Relaxed structures from a DFT study of an O vacancy in a stack of amorphous Al2O3 between Mo(110) electrodes with 6.2 more O per nm²

They can include metastable forms and reference structures, such as a clean host or a free molecule. Learned potentials proposed many of the starting structures, and made any amorphous part.

A periodic cell (Al66Mo80O112), relaxed in r2SCAN:
258
Lattice="10.3305 0 0 -0.961 10.8722 0 -0.2995 -0.2662 28.168" pbc="T T T"
Mo 6.815 0.984 0.049
Mo 4.28 1.625 0.015
Mo 9.398 2.957 0.017
Mo 4.095 4.478 0.033
Mo 8.821 5.749 0.038
Mo 1.009 7.755 0.011
Mo 6.558 3.777 0.085
Mo 1.065 5.216 0.071
Mo 3.656 7.206 0.087
Mo 0.803 10.584 0.092
Mo 3.384 9.904 0.187
Mo -0.433 9.538 2.132
Mo 7.291 10.146 2.132
Mo 2.922 0.71 2.229
Mo 0.29 1.369 2.229
Mo 7.963 1.984 2.207
Mo 5.324 2.672 2.25
Mo 2.691 3.399 2.162
Mo 0.024 4.05 2.246
Mo 7.709 4.747 2.189
Mo 2.451 6.103 2.193
Mo -0.199 6.849 2.207
Mo 7.477 7.482 2.182
Mo 4.861 8.116 2.208
Mo 2.195 8.842 2.234
Mo 4.64 10.807 2.248
Mo 5.083 5.424 2.259
Mo 9.414 0.352 4.414
Mo 4.151 1.699 4.443
Mo 1.494 2.392 4.447
Mo 9.172 3.085 4.439
Mo 3.897 4.423 4.434
Mo 1.246 5.13 4.432
Mo 6.308 6.455 4.414
Mo 3.647 7.162 4.439
Mo 1.005 7.836 4.409
Mo 8.685 8.518 4.425
Mo 0.768 10.536 4.429
Mo 6.817 1.019 4.46
Mo 6.55 3.717 4.457
Mo 8.929 5.787 4.454
Mo 6.056 9.192 4.456
Mo 3.431 9.861 4.456
Mo 2.695 3.392 6.629
Mo 5.072 5.416 6.612
Mo 2.443 6.11 6.642
Mo 7.492 7.53 6.61
Mo -0.435 9.555 6.598
Mo 2.968 0.674 6.699
Mo 0.291 1.38 6.652
Mo 7.992 2.013 6.713
Mo 5.381 2.688 6.665
Mo 0.03 4.088 6.698
Mo 7.717 4.766 6.665
Mo -0.213 6.823 6.685
Mo 4.873 8.125 6.694
Mo 2.23 8.833 6.69
Mo 7.257 10.213 6.74
Mo 5.631 -0.054 6.773
Mo 8.832 5.927 8.749
Mo 4.182 1.642 8.827
Mo 3.956 4.279 8.814
Mo 1.339 5.109 8.831
Mo 6.178 6.235 8.764
Mo 0.998 7.955 8.778
Mo 9.648 0.419 8.874
Mo 1.554 2.357 8.881
Mo 9.218 3.287 8.894
Mo 6.642 3.608 8.911
Mo 8.845 8.671 8.862
Mo 6.084 8.867 8.928
Mo 3.552 9.719 8.948
Mo 0.883 10.53 8.867
Mo 3.592 7.125 9.021
Mo 6.845 1.081 9.098
O 7.454 7.492 10.031
O -0.302 4.973 10.113
O 5.004 0.383 10.246
O 2.614 1.133 10.184
O 2.319 3.861 10.219
O 4.579 5.735 10.216
O 1.746 6.674 10.209
O 7.001 10.451 10.169
O -0.046 2.171 10.288
O 4.544 8.533 10.506
O 6.518 4.269 10.955
Al 0.219 6.609 11.315
Al 3.686 0.422 11.562
O 7.212 1.563 11.568
Al 2.714 3.32 11.809
Al 5.264 5.22 11.784
Al 7.578 7.327 11.798
Al 8.113 0.094 11.895
O 3.964 2.114 12.13
Al -0.088 2.238 12.06
Al 7.316 3.187 12.069
O 8.911 6.274 12.098
O 0.425 8.268 12.087
O 9.836 0.525 12.274
O 5.908 6.831 12.269
Al 4.596 8.189 12.332
O 8.003 9.001 12.281
O 1.264 10.541 12.345
Al -0.426 9.863 12.431
O 9.009 3.445 12.537
O 3.664 4.671 12.596
O 0.88 5.57 12.646
O 3.658 9.996 12.62
O 3.04 7.394 12.678
Al 1.984 8.907 12.785
O 1.398 2.823 12.898
O 6.074 3.836 13.339
Al 9.569 4.998 13.326
Al 2.469 5.863 13.336
Al 4.67 2.697 13.612
O 6.543 10.616 13.601
Al 7.766 9.409 14.026
O 5.056 8.592 14.06
Al 4.764 10.463 14.058
O -0.828 9.702 14.258
O 5.436 1.345 14.372
O 8.153 5.452 14.379
O 1.726 8.764 14.514
Al 1.73 3.377 14.731
O 0.069 4.238 14.801
O 3.404 2.709 14.867
Al 6.797 4.417 14.902
O 7.409 8.002 14.944
O 2.253 5.233 14.985
O 8.019 3.138 15.408
O -0.173 7.058 15.418
Al 8.42 6.708 15.536
Al 5.624 7.734 15.54
Al 0.143 8.833 15.473
O 5.904 5.915 15.624
O 3.956 10.273 15.724
Al 2.808 8.962 15.866
Al 4.712 1.858 16.019
O 5.597 3.491 16.136
Al 0.829 5.705 16.101
O 1.003 2.499 16.183
Al 9.633 3.299 16.248
O 3.907 7.673 16.313
O 1.365 9.302 16.811
Al 7.172 2.731 16.905
O 6.231 9.095 16.861
O 6.233 1.227 16.995
O 9.187 9.212 16.991
O -0.427 4.849 17.168
Al 5.624 5.088 17.235
Al 5.022 10.335 17.224
O 8.071 6.825 17.252
O 3.584 1.521 17.435
O 1.756 6.5 17.454
Al 1.826 1.831 17.582
O 8.773 2.266 17.609
O 7.22 4.415 17.705
Al 7.71 8.51 17.659
Al 3.603 6.775 17.817
O 3.921 4.899 17.921
Al 0.189 9.729 18.005
O 5.456 6.721 18.15
O 1.074 0.505 18.347
Al 8.663 5.511 18.367
Al 4.345 0.5 18.768
O 1.811 3.051 18.894
Al 1.191 6.946 19.084
Al 8.42 2.238 19.325
Al 3.04 4.239 19.263
O 2.997 7.755 19.294
O -0.492 6.535 19.417
O 7.542 8.303 19.457
O 0.363 8.777 19.516
Al 6.295 6.94 19.666
O 2.235 10.503 19.826
O 5.343 1.277 19.947
O 7.567 5.764 19.9
O 7.036 3.115 20.006
O 9.505 3.481 19.969
O 2.129 5.586 20.015
O 8.231 0.679 20.079
Al 0.743 2.789 20.264
Al 9.132 7.975 20.429
Al 3.219 9.155 20.433
O 3.871 3.491 20.654
Al 0.596 10.485 20.695
O 0.625 1.141 20.832
O 4.963 6.634 20.785
Al 6.63 0.366 20.928
Al 5.545 2.827 20.948
Al 7.749 4.413 20.982
Al 3.208 6.546 21.045
O 4.717 9.674 21.23
O -1.01 9.667 21.302
Al 9.385 0.411 21.627
O 1.26 3.543 21.817
O 2.615 8.062 21.769
O 6.174 4.428 21.934
O 6.181 1.659 22.163
O 9.039 7.471 22.2
O 6.857 10.447 22.195
O 8.932 2.091 22.289
Al 2.986 3.742 22.256
O 8.931 4.709 22.282
O 1.476 10.373 22.26
O 3.505 5.438 22.434
Al 5.342 5.911 22.488
Al 5.764 9.171 22.644
Al -0.304 3.409 22.69
O 6.204 7.488 22.766
O 3.577 2.347 23.181
Al -1.054 9.15 23.151
Al 7.49 1.967 23.254
Al 8.932 6.11 23.318
Al 2.08 8.748 23.35
O -0.134 0.132 23.4
Al 3.063 0.63 23.433
O 0.422 8.555 23.949
O 3.009 10.114 24.123
O 0.146 2.993 24.316
O 0.014 5.789 24.329
O 7.293 3.267 24.401
O 5.134 5.827 24.359
O 7.592 6.074 24.438
O 7.964 8.919 24.403
O 5.446 9.134 24.427
O 7.35 0.816 24.572
O 2.48 7.339 24.561
Al 6.658 7.63 24.643
Al 0.416 1.226 24.697
O 2.511 4.342 24.745
O 2.177 1.261 24.842
Al 6.447 4.699 25.007
Al 3.45 5.902 25.013
Al 3.353 2.773 25.112
Al 0.699 7.263 25.219
Al 7.461 10.441 25.217
Al 0.763 4.439 25.309
O 5.063 3.277 25.359
Al 4.214 9.956 25.398
Al 6.349 2.023 25.524
O 9.815 0.428 25.953
O 5.222 0.715 26.149
O 1.25 5.953 26.451
O 6.645 7.648 26.527
O -0.345 8.061 26.51
O 4.078 5.756 26.718
O 4.039 8.821 26.735
O 0.359 3.442 26.787
O 6.936 4.888 26.772
O 2.978 2.672 26.913
O 6.704 10.323 26.881
O 7.311 2.274 27
Mo 8.386 7.898 27.915
Mo 9.347 0.241 28.045
Mo 5.902 6.24 27.983
Mo 1.34 2.146 28.143
Mo 5.76 8.834 28.061

A periodic cell (Al66Mo80O112), relaxed in r2SCAN:
258
Lattice="10.3305 0 0 -0.961 10.8722 0 -0.2995 -0.2662 28.168" pbc="T T T"
Mo 1.613 2.41 0.004
Mo 9.38 2.941 0.008
Mo 8.807 5.785 0.044
Mo 0.986 7.77 0.013
Mo 6.892 1.095 0.1
Mo 4.263 1.642 0.083
Mo 1.057 5.229 0.098
Mo 3.431 9.912 0.064
Mo 0.821 10.579 0.091
Mo 3.594 7.198 0.15
Mo -0.441 9.54 2.128
Mo 7.279 10.145 2.119
Mo 2.95 0.69 2.21
Mo 0.299 1.367 2.238
Mo 7.955 1.993 2.201
Mo 5.328 2.699 2.239
Mo 2.689 3.407 2.171
Mo 0.013 4.051 2.249
Mo 7.701 4.759 2.184
Mo 5.082 5.414 2.234
Mo 2.443 6.109 2.21
Mo -0.21 6.853 2.23
Mo 7.463 7.492 2.17
Mo 4.85 8.137 2.185
Mo 4.632 10.798 2.241
Mo 2.172 8.845 2.258
Mo 9.413 0.35 4.409
Mo 1.501 2.384 4.444
Mo 9.178 3.09 4.449
Mo 3.903 4.419 4.434
Mo 1.245 5.13 4.449
Mo 6.302 6.463 4.409
Mo 3.654 7.148 4.445
Mo 1.009 7.835 4.409
Mo 8.68 8.526 4.429
Mo 0.767 10.536 4.443
Mo 6.818 1.019 4.458
Mo 4.154 1.692 4.455
Mo 6.551 3.715 4.453
Mo 8.926 5.789 4.461
Mo 6.056 9.189 4.451
Mo 3.437 9.855 4.456
Mo 2.7 3.386 6.643
Mo 5.075 5.406 6.624
Mo 7.49 7.529 6.616
Mo -0.437 9.552 6.605
Mo 2.977 0.661 6.705
Mo 0.298 1.384 6.659
Mo 7.995 2.006 6.713
Mo 5.387 2.672 6.675
Mo 0.035 4.084 6.702
Mo 7.717 4.772 6.673
Mo 2.445 6.104 6.65
Mo -0.221 6.827 6.704
Mo 4.873 8.112 6.701
Mo 2.226 8.817 6.704
Mo 7.252 10.216 6.741
Mo 4.673 10.795 6.782
Mo 4.21 1.621 8.849
Mo 3.951 4.261 8.844
Mo 1.35 5.107 8.849
Mo 8.831 5.935 8.757
Mo 6.159 6.209 8.79
Mo 0.986 7.955 8.795
Mo 9.678 0.451 8.873
Mo 1.576 2.349 8.894
Mo 9.226 3.293 8.9
Mo 6.645 3.584 8.919
Mo 8.788 8.716 8.885
Mo 6.059 8.81 8.943
Mo 0.9 10.524 8.871
Mo 3.553 9.698 8.965
Mo 6.869 1.089 9.148
Mo 3.583 7.098 9.059
O 7.484 7.427 10.043
O -0.298 4.97 10.118
O 2.633 1.108 10.199
O 2.324 3.844 10.246
O 1.731 6.661 10.229
O 7.088 10.352 10.153
O 5.02 0.354 10.264
O -0.043 2.156 10.286
O 4.589 5.701 10.254
O 4.542 8.494 10.526
O 6.528 4.229 10.947
Al 0.236 6.552 11.368
O 7.275 1.51 11.484
Al 3.71 0.397 11.601
Al 2.724 3.279 11.838
Al 5.287 5.172 11.838
Al 7.596 7.267 11.816
Al 8.148 0.021 11.885
O 3.997 2.094 12.148
Al -0.083 2.192 12.065
Al 7.312 3.129 12.065
O 8.924 6.213 12.121
O 0.441 8.225 12.097
O 9.865 0.467 12.261
O 5.921 6.809 12.303
O 8.027 8.924 12.323
Al 4.61 8.162 12.398
O 1.291 10.491 12.371
O 9.001 3.39 12.541
Al -0.402 9.814 12.474
O 3.668 4.625 12.643
O 3.686 9.934 12.617
O 0.89 5.522 12.696
O 3.066 7.331 12.71
Al 2.009 8.851 12.806
O 1.402 2.755 12.895
O 6.075 3.864 13.308
Al 9.567 4.932 13.372
Al 2.478 5.809 13.402
O 6.557 10.55 13.569
Al 4.684 2.701 13.659
Al 7.762 9.348 14.065
Al 4.77 10.461 14.077
O 5.04 8.587 14.166
O 5.591 1.372 14.272
O -0.823 9.649 14.288
O 8.149 5.436 14.409
O 1.739 8.658 14.526
Al 1.733 3.256 14.783
O 0.077 4.104 14.794
O 3.385 2.541 14.854
Al 6.771 4.391 14.92
O 2.249 5.145 15.041
O 7.396 8.027 15.114
O 8.007 3.126 15.427
O -0.184 7.003 15.454
Al 0.173 8.76 15.47
Al 8.4 6.654 15.616
O 3.72 10.477 15.579
O 5.89 5.912 15.66
Al 5.599 7.75 15.683
Al 4.69 1.484 15.93
Al 2.839 9.026 15.856
O 5.581 3.455 16.087
Al 0.838 5.663 16.155
O 0.98 2.378 16.261
Al 9.624 3.247 16.256
O 3.893 7.736 16.409
O 1.367 9.302 16.789
Al 7.14 2.722 16.92
O 6.239 1.196 16.993
O -0.435 4.811 17.142
O 6.266 9.197 17.102
O 9.198 9.171 17.061
Al 5.606 5.014 17.245
O 3.475 1.297 17.343
O 8.057 6.735 17.324
O 1.748 6.443 17.504
O 8.807 2.237 17.595
Al 1.784 1.712 17.68
Al 7.739 8.423 17.725
O 7.162 4.322 17.797
Al 3.579 6.688 17.85
O 3.939 4.82 18.014
Al 0.231 9.596 18.026
Al 5.698 10.651 17.959
O 5.442 6.692 18.145
Al 8.686 5.368 18.476
O 1.23 0.333 18.667
Al 4.405 0.672 18.774
O 1.856 2.965 18.973
Al 3.483 3.638 19.233
Al 1.164 6.834 19.155
O 7.733 0.432 19.294
Al 8.619 2.113 19.342
O 3.023 7.643 19.319
O 4.738 2.315 19.356
O -0.57 6.618 19.381
O 7.534 8.29 19.533
O 0.483 8.742 19.559
O 9.373 3.952 19.701
Al 6.247 6.909 19.683
O 2.479 10.458 19.842
O 7.48 5.734 19.924
O 7.221 2.855 20.216
Al 0.622 3.303 20.211
O 1.85 5.578 20.229
O -0.266 1.631 20.37
Al 9.173 8.028 20.408
Al 3.336 9.036 20.39
Al 0.708 10.572 20.403
Al 6.688 0.172 20.714
O 4.891 6.58 20.803
Al 5.498 2.948 20.925
Al 7.809 4.373 20.925
O 3.793 3.737 20.966
Al 3.112 6.445 21.072
O 4.879 9.499 21.122
O -0.872 9.837 21.237
Al 9.577 0.534 21.777
O 2.116 0.572 21.827
O 2.608 8.092 21.767
O 5.981 1.438 21.858
O 1.146 3.508 21.934
O 6.189 4.402 21.882
O 6.977 10.523 21.939
O 9.116 7.564 22.186
O 8.923 4.712 22.284
Al 5.363 5.906 22.446
O 8.828 2.071 22.458
Al 2.882 3.849 22.506
Al 5.97 9.121 22.511
O 3.47 5.579 22.657
O 6.363 7.426 22.66
Al -0.402 3.392 22.821
Al 7.234 1.851 23.096
Al -0.981 9.183 23.134
Al 3.003 0.824 23.259
O 3.718 2.487 23.317
Al 8.978 6.15 23.269
O -0.093 0.148 23.433
Al 2.209 8.549 23.424
O 2.9 10.156 23.715
O 0.508 8.596 23.916
O 7.008 3.216 24.215
O 5.346 9.112 24.179
O 0.073 5.803 24.275
O 7.898 8.991 24.289
O 0.081 3.006 24.427
O 5.246 5.926 24.367
O 7.68 6.083 24.447
O 7.201 0.743 24.497
Al 6.623 7.599 24.574
Al 0.435 1.25 24.746
O 2.544 4.281 24.741
O 2.507 7.311 24.66
O 2.165 1.266 24.782
Al 3.513 5.846 24.931
Al 6.497 4.749 25.042
Al 4.19 10.23 24.991
Al 3.532 2.596 25.202
Al 0.695 7.255 25.238
Al 7.43 10.481 25.213
Al 0.806 4.439 25.335
O 4.806 1.08 25.419
Al 6.264 2.108 25.462
O 5.119 3.544 25.726
O 9.781 0.447 25.941
O 1.175 5.926 26.46
O 6.622 7.713 26.453
O -0.369 8.073 26.478
O 4.142 9.366 26.512
O 4.025 5.845 26.7
O 0.356 3.455 26.84
O 7.044 4.955 26.792
O 7.297 2.275 26.892
O 6.693 10.395 26.877
O 2.951 2.643 26.955
Mo 5.864 6.333 27.94
Mo 8.375 7.914 27.896
Mo 9.353 0.232 28.046
Mo 5.676 8.894 27.973
Mo 3.801 4.241 28.14
Mo 6.212 3.518 28.151

A periodic cell (Al66Mo80O112), relaxed in r2SCAN:
258
Lattice="10.3305 0 0 -0.961 10.8722 0 -0.2995 -0.2662 28.168" pbc="T T T"
Mo 1.609 2.409 0.017
Mo 9.363 2.938 0.023
Mo 6.499 3.815 0.04
Mo 4.072 4.486 0.035
Mo 0.977 7.764 0.038
Mo 6.863 1.111 0.129
Mo 4.247 1.652 0.134
Mo 1.045 5.212 0.124
Mo 8.785 5.787 0.065
Mo 3.41 9.935 0.115
Mo 0.812 10.591 0.105
Mo 3.58 7.208 0.198
Mo -0.452 9.549 2.141
Mo 7.271 10.157 2.137
Mo 2.932 0.705 2.242
Mo 0.284 1.376 2.249
Mo 7.944 2 2.229
Mo 2.674 3.421 2.202
Mo 7.689 4.768 2.206
Mo 2.429 6.119 2.238
Mo -0.22 6.861 2.246
Mo 7.453 7.501 2.196
Mo 4.84 8.146 2.217
Mo 5.315 2.707 2.28
Mo 0 4.059 2.27
Mo 5.069 5.431 2.272
Mo 2.162 8.862 2.28
Mo 4.624 10.81 2.273
Mo 9.408 0.359 4.426
Mo 6.295 6.471 4.429
Mo 0.997 7.847 4.429
Mo 8.673 8.537 4.445
Mo 6.811 1.029 4.479
Mo 4.146 1.703 4.478
Mo 1.49 2.397 4.462
Mo 9.169 3.1 4.464
Mo 6.543 3.726 4.478
Mo 3.89 4.43 4.459
Mo 1.232 5.143 4.468
Mo 8.917 5.801 4.48
Mo 3.641 7.163 4.466
Mo 6.051 9.199 4.473
Mo 3.427 9.866 4.476
Mo 0.757 10.548 4.461
Mo 5.068 5.417 6.639
Mo 7.487 7.542 6.632
Mo -0.445 9.566 6.624
Mo 2.971 0.671 6.72
Mo 0.294 1.4 6.668
Mo 7.994 2.017 6.726
Mo 5.384 2.68 6.691
Mo 2.696 3.397 6.655
Mo 0.031 4.099 6.713
Mo 7.713 4.783 6.689
Mo 2.438 6.117 6.666
Mo -0.228 6.844 6.722
Mo 4.867 8.12 6.715
Mo 2.216 8.829 6.72
Mo 7.247 10.229 6.75
Mo 4.669 10.803 6.795
Mo 8.825 5.955 8.769
Mo 6.157 6.213 8.799
Mo 0.982 7.975 8.809
Mo 9.688 0.483 8.88
Mo 4.217 1.631 8.857
Mo 1.583 2.366 8.9
Mo 9.227 3.31 8.908
Mo 6.646 3.591 8.929
Mo 3.954 4.271 8.854
Mo 1.35 5.115 8.853
Mo 6.054 8.811 8.946
Mo 8.765 8.754 8.902
Mo 0.905 10.539 8.883
Mo 3.551 9.707 8.973
Mo 3.581 7.1 9.065
Mo 6.879 1.105 9.161
O 7.491 7.418 10.044
O -0.298 4.984 10.122
O 7.125 10.336 10.135
O 2.641 1.128 10.205
O 2.326 3.855 10.248
O 1.736 6.666 10.225
O 5.03 0.363 10.264
O -0.034 2.174 10.284
O 4.598 5.705 10.26
O 4.549 8.5 10.519
O 6.542 4.226 10.945
Al 0.242 6.547 11.364
O 7.301 1.499 11.457
Al 3.724 0.401 11.603
Al 2.741 3.276 11.834
Al 5.302 5.168 11.845
Al 7.604 7.27 11.82
Al 8.173 0.005 11.872
O 4.013 2.096 12.146
Al -0.07 2.192 12.063
Al 7.321 3.115 12.065
O 8.935 6.219 12.119
O 0.454 8.227 12.059
O 9.886 0.469 12.237
O 5.931 6.81 12.297
O 8.035 8.937 12.292
Al 4.625 8.167 12.394
Al -0.385 9.815 12.445
O 1.306 10.488 12.351
O 9.012 3.384 12.537
O 3.682 4.623 12.628
O 3.7 9.938 12.595
O 0.901 5.517 12.681
O 3.083 7.327 12.678
Al 2.025 8.845 12.778
O 1.416 2.752 12.89
O 6.081 3.867 13.293
Al 9.578 4.93 13.361
Al 2.493 5.808 13.38
O 6.581 10.554 13.553
Al 4.7 2.696 13.662
Al 7.783 9.347 14.047
O 5.054 8.606 14.146
Al 4.784 10.479 14.056
O 5.64 1.387 14.25
O -0.801 9.64 14.243
O 8.152 5.408 14.38
O 1.755 8.627 14.489
Al 1.76 3.244 14.763
O 0.094 4.116 14.797
O 3.402 2.516 14.851
Al 6.78 4.382 14.907
O 2.273 5.112 14.998
O 7.417 7.982 15.03
O 8.026 3.119 15.406
O -0.187 6.964 15.381
Al 0.182 8.722 15.413
O 3.677 10.517 15.511
O 5.909 5.906 15.641
Al 8.401 6.629 15.58
Al 5.623 7.762 15.661
Al 2.846 9.046 15.822
Al 4.727 1.496 15.944
O 5.581 3.443 16.056
Al 0.814 5.606 16.076
O 1.003 2.353 16.22
Al 9.639 3.207 16.247
O 3.901 7.753 16.353
O 1.361 9.306 16.728
O 6.287 1.173 16.94
Al 7.152 2.698 16.884
O 9.195 9.149 16.939
O 6.303 9.131 16.988
O -0.43 4.763 17.139
Al 5.575 5.002 17.214
O 8.105 6.705 17.304
O 3.555 1.385 17.434
O 1.719 6.417 17.394
Al 1.831 1.724 17.649
O 8.804 2.194 17.575
Al 7.767 8.402 17.661
O 7.133 4.293 17.785
Al 3.566 6.76 17.801
O 3.876 4.852 17.911
Al 0.199 9.609 17.926
Al 5.612 10.539 17.879
O 5.429 6.674 18.108
Al 8.687 5.305 18.462
O 1.167 0.348 18.575
Al 4.374 0.332 18.686
O 1.713 2.996 18.903
Al 1.194 6.792 19.05
Al 2.99 4.179 19.24
O 7.584 0.367 19.287
Al 8.495 1.975 19.293
O 2.889 7.524 19.301
O -0.495 6.47 19.436
O 0.263 8.72 19.448
O 7.561 8.258 19.462
Al 6.262 6.917 19.619
O 2.269 10.199 19.578
O 9.269 3.852 19.693
O 7.488 5.729 19.906
O 5.044 1.281 20.021
Al 0.457 3.108 20.136
O 2.018 5.43 20.072
O 7.138 2.792 20.205
O -0.326 1.48 20.304
Al 0.581 10.444 20.281
Al 9.145 7.915 20.354
O 3.825 3.513 20.645
Al 6.494 0.421 20.774
O 4.959 6.697 20.785
Al 7.742 4.335 20.903
Al 3.173 6.644 20.896
Al 5.463 2.806 20.986
Al 2.955 9.667 21.087
O -0.875 9.834 21.254
O 4.654 9.801 21.401
O 2.593 -0.07 21.809
Al 9.5 0.501 21.771
O 1.139 3.424 21.785
O 2.53 8.095 21.844
O 6.123 4.418 21.851
O 6.939 10.572 21.902
O 6.081 1.595 22.189
Al 2.912 3.797 22.19
O 9.08 7.545 22.159
O 8.904 4.706 22.255
O 8.917 2.119 22.411
O 3.436 5.504 22.378
Al 5.292 5.936 22.43
Al 5.896 9.296 22.579
Al -0.34 3.44 22.803
O 6.163 7.573 22.789
Al -0.945 9.181 23.101
Al 7.396 2.03 23.213
O 3.562 2.46 23.179
O 0.066 0.186 23.335
Al 3.075 0.713 23.338
Al 8.939 6.136 23.256
Al 2.167 8.438 23.535
O 2.916 10.009 23.866
O 0.471 8.517 23.96
O 7.142 3.373 24.31
O 0.017 5.741 24.286
O 5.126 5.856 24.319
O 7.995 9.028 24.284
O 0.148 2.979 24.395
O 7.622 6.16 24.42
O 5.573 9.42 24.361
O 7.431 0.958 24.589
Al 6.703 7.721 24.588
Al 0.451 1.212 24.747
O 2.47 7.194 24.717
O 2.198 1.212 24.801
O 2.543 4.267 24.859
Al 6.445 4.822 25.047
Al 3.502 5.777 25.072
Al 4.172 10.229 25.117
Al 3.516 2.637 25.167
Al 7.353 10.459 25.226
O 4.863 1.102 25.294
Al 0.621 7.187 25.275
Al 0.798 4.399 25.357
Al 6.305 2.174 25.457
O 5.094 3.546 25.637
O 9.806 0.354 25.923
O 1.118 5.895 26.489
O 6.629 7.75 26.465
O -0.403 8.042 26.513
O 4.107 9.286 26.57
O 6.992 4.985 26.809
O 4.054 5.837 26.784
O 0.323 3.433 26.853
O 6.652 10.429 26.907
O 7.253 2.311 26.955
O 2.969 2.618 26.964
Mo 8.359 7.924 27.929
Mo 9.338 0.24 28.035
Mo 5.868 6.346 27.985
Mo 5.68 8.908 28.015
